Relaxed structures: Pm-3m LaAlO3(110) on Fd-3m Si(100)

3 cells of LaAlO3(110) on 4 of Si(100), with [1-10] along [001]; the film is strained by +1.7% and −4.1% in the plane and +1.2% along its normal. The learned potential PET-MAD placed the film on the substrate, for up to three pairs of terminations. DFT then relaxed up to 6 Å on each side of the interface, with the rest of the substrate held and the rest of the film rigid, and the same atoms of each slab alone.

The interface (21 Al, 8 H, 21 La, 63 O and 68 Si atoms), relaxed in r2SCAN+rVV10:
181
Lattice="3.8403 3.8403 0 -7.6806 7.6806 0 0 0 56" pbc="T T F"
H -1.918 5.5 6.571
H 1.923 5.5 6.571
H -5.758 9.34 6.571
H -1.918 9.34 6.571
H -1.926 3.691 7.721
H 1.915 3.691 7.721
H -5.766 7.531 7.721
H -1.926 7.531 7.721
Si -1.921 2.223 7.945
Si 1.92 2.223 7.945
Si -5.761 6.063 7.945
Si -1.921 6.063 7.945
Si -0.001 1.896 9.236
Si -3.842 5.736 9.236
Si -0.001 5.736 9.236
Si -3.842 9.576 9.236
Si 0 3.818 10.592
Si -3.84 7.658 10.592
Si 0 7.658 10.592
Si -3.84 11.498 10.592
Si -1.921 3.842 11.948
Si 1.92 3.842 11.948
Si -5.761 7.683 11.948
Si -1.921 7.683 11.948
Si -1.92 1.92 13.303
Si 1.92 1.92 13.303
Si -5.76 5.76 13.303
Si -1.92 5.76 13.303
Si 0 1.92 14.661
Si -3.84 5.76 14.661
Si 0 5.76 14.661
Si -3.84 9.601 14.661
Si 0 0 16.018
Si -3.84 3.84 16.018
Si 0 3.84 16.018
Si -3.84 7.681 16.018
Si -1.92 3.84 17.376
Si 1.92 3.84 17.376
Si -5.76 7.681 17.376
Si -1.92 7.681 17.376
Si -1.92 1.92 18.734
Si 1.92 1.92 18.734
Si -5.76 5.76 18.734
Si -1.92 5.76 18.734
Si 0 1.92 20.092
Si -3.84 5.76 20.092
Si 0 5.76 20.092
Si -3.84 9.601 20.092
Si 0 0 21.449
Si -3.84 3.84 21.449
Si 0 3.84 21.449
Si -3.84 7.681 21.449
Si -1.92 3.84 22.807
Si 1.92 3.84 22.807
Si -5.76 7.681 22.807
Si -1.92 7.681 22.807
Si -1.92 1.92 24.165
Si 1.92 1.92 24.165
Si -5.76 5.76 24.165
Si -1.92 5.76 24.165
Si -3.839 5.743 25.548
Si 0.016 5.739 25.482
Si -3.86 9.628 25.46
Si 0.002 1.94 25.6
Si -3.895 7.741 26.799
Si 0.065 7.599 26.865
Si -3.875 11.458 26.901
Si -0.009 3.928 26.954
Si -1.941 7.698 28.062
Si -5.77 7.585 28.23
Si 1.93 3.907 28.338
Si -1.913 3.854 28.376
Si -2.789 5.907 29.343
Si 1.35 1.857 29.431
Si -5.184 5.608 29.505
Si -1.204 1.966 29.667
O -2.559 6.537 30.921
O -5.46 9.365 30.915
O 0.011 4.269 31.185
La -0.432 6.283 32.102
Al -1.076 3.164 32.153
La 2.029 3.84 32.17
O -2.586 4.244 32.167
Al -3.649 5.723 32.208
O -4.864 7.097 32.213
La -3.074 8.81 32.165
Al -6.156 8.352 32.325
O 0.1 1.755 32.403
O -4.77 4.776 33.406
O -3.31 10.988 33.369
O 1.669 5.946 33.454
O -2.696 6.584 33.549
O -5.286 9.224 33.612
O -0.299 4.04 33.688
La 0.121 1.863 34.9
O 2.11 3.8 34.865
La -2.426 4.375 34.87
Al 0.772 5.046 34.884
O -0.447 6.39 34.894
La -4.961 6.956 34.901
Al -1.778 7.594 34.875
O -3.079 8.842 34.9
Al -4.325 10.16 34.884
O -2.065 2.186 36.21
O -4.659 4.757 36.205
O -2.715 6.639 36.243
O -7.174 7.292 36.184
O -0.134 4.119 36.284
O -5.282 9.238 36.264
O 0.151 1.847 37.586
Al -1.129 3.127 37.586
La 2.071 3.767 37.586
O -2.41 4.407 37.586
Al -3.69 5.687 37.586
La -0.489 6.328 37.586
O -4.97 6.968 37.586
Al -6.25 8.248 37.586
La -3.05 8.888 37.586
O -2.089 2.167 38.937
O -0.169 4.087 38.937
O -4.65 4.727 38.937
O -2.729 6.647 38.937
O -7.21 7.287 38.937
O -5.29 9.208 38.937
La 0.151 1.847 40.288
O 2.071 3.767 40.288
La -2.41 4.407 40.288
Al 0.791 5.047 40.288
O -0.489 6.328 40.288
La -4.97 6.968 40.288
Al -1.769 7.608 40.288
O -3.05 8.888 40.288
Al -4.33 10.168 40.288
O -2.089 2.167 41.639
O -0.169 4.087 41.639
O -4.65 4.727 41.639
O -2.729 6.647 41.639
O -7.21 7.287 41.639
O -5.29 9.208 41.639
O 0.151 1.847 42.99
Al -1.129 3.127 42.99
La 2.071 3.767 42.99
O -2.41 4.407 42.99
Al -3.69 5.687 42.99
La -0.489 6.328 42.99
O -4.97 6.968 42.99
Al -6.25 8.248 42.99
La -3.05 8.888 42.99
O -0.144 4.111 44.298
O -2.704 6.672 44.298
O -5.264 9.232 44.298
O -2.073 2.181 44.36
O -4.633 4.741 44.36
O -7.194 7.301 44.36
La 0.129 1.828 45.665
O 2.09 3.784 45.697
La -2.431 4.388 45.665
Al 0.793 5.048 45.693
O -0.471 6.344 45.697
La -4.991 6.948 45.665
Al -1.767 7.608 45.693
O -3.031 8.905 45.697
Al -4.327 10.168 45.693
O -0.223 4.03 46.914
O -2.783 6.59 46.914
O -5.343 9.15 46.914
O -2.077 2.178 47.121
O -4.637 4.739 47.121
O -7.197 7.299 47.121
Al -0.982 3.274 48.386
La 2.079 3.776 48.421
Al -3.542 5.834 48.386
La -0.481 6.336 48.421
Al -6.103 8.394 48.386
La -3.042 8.896 48.421
O 0.02 1.716 48.629
O -2.541 4.276 48.629
O -5.101 6.836 48.629
O 0.098 4.355 49.425
O -2.462 6.916 49.425
O -5.022 9.476 49.425

The strained slab of Pm-3m LaAlO3(110) alone (21 Al, 21 La and 63 O atoms), relaxed in r2SCAN+rVV10:
105
Lattice="3.8403 3.8403 0 -7.6806 7.6806 0 0 0 32" pbc="T T F"
O 0.094 4.351 6.855
O -2.466 6.911 6.854
O -5.026 9.471 6.855
O 0.03 1.725 7.668
O -2.531 4.285 7.668
O -5.091 6.845 7.668
La 2.087 3.783 7.829
La -0.474 6.343 7.829
La -3.034 8.903 7.829
Al -0.976 3.28 7.896
Al -3.536 5.84 7.896
Al -6.096 8.4 7.896
O -2.075 2.182 9.145
O -4.635 4.742 9.145
O -7.195 7.302 9.145
O -0.221 4.036 9.365
O -2.781 6.596 9.365
O -5.341 9.156 9.365
La 0.134 1.831 10.607
O 2.095 3.791 10.577
La -2.426 4.39 10.606
Al 0.795 5.051 10.585
O -0.465 6.351 10.577
La -4.986 6.951 10.607
Al -1.765 7.612 10.585
O -3.025 8.911 10.577
Al -4.325 10.172 10.585
O -2.07 2.187 11.918
O -4.63 4.747 11.918
O -7.19 7.307 11.918
O -0.14 4.116 11.985
O -2.7 6.676 11.985
O -5.261 9.237 11.985
O 0.153 1.85 13.299
Al -1.127 3.13 13.299
La 2.074 3.77 13.299
O -2.407 4.41 13.299
Al -3.687 5.69 13.299
La -0.487 6.33 13.299
O -4.967 6.97 13.299
Al -6.247 8.25 13.299
La -3.047 8.89 13.299
O -2.087 2.17 14.649
O -0.167 4.09 14.649
O -4.647 4.73 14.649
O -2.727 6.65 14.649
O -7.207 7.29 14.649
O -5.287 9.21 14.649
La 0.153 1.85 16
O 2.074 3.77 16
La -2.407 4.41 16
Al 0.793 5.05 16
O -0.487 6.33 16
La -4.967 6.97 16
Al -1.767 7.61 16
O -3.047 8.89 16
Al -4.327 10.17 16
O -2.087 2.17 17.351
O -0.167 4.09 17.351
O -4.647 4.73 17.351
O -2.727 6.65 17.351
O -7.207 7.29 17.351
O -5.287 9.21 17.351
O 0.153 1.85 18.702
Al -1.127 3.13 18.702
La 2.074 3.77 18.702
O -2.407 4.41 18.702
Al -3.687 5.69 18.702
La -0.487 6.33 18.702
O -4.967 6.97 18.702
Al -6.247 8.25 18.702
La -3.047 8.89 18.702
O -0.141 4.114 20.011
O -2.702 6.674 20.011
O -5.262 9.234 20.011
O -2.071 2.183 20.072
O -4.631 4.744 20.072
O -7.191 7.304 20.072
La 0.132 1.83 21.377
O 2.092 3.787 21.41
La -2.428 4.39 21.377
Al 0.796 5.05 21.405
O -0.468 6.347 21.41
La -4.988 6.95 21.377
Al -1.765 7.611 21.405
O -3.028 8.907 21.41
Al -4.325 10.171 21.405
O -0.22 4.032 22.627
O -2.78 6.592 22.627
O -5.34 9.153 22.627
O -2.074 2.181 22.833
O -4.634 4.741 22.833
O -7.195 7.301 22.833
Al -0.98 3.276 24.099
La 2.082 3.778 24.134
Al -3.54 5.837 24.099
La -0.479 6.338 24.134
Al -6.1 8.397 24.099
La -3.039 8.899 24.134
O 0.022 1.718 24.341
O -2.538 4.278 24.341
O -5.098 6.838 24.341
O 0.101 4.358 25.137
O -2.459 6.918 25.137
O -5.019 9.478 25.137
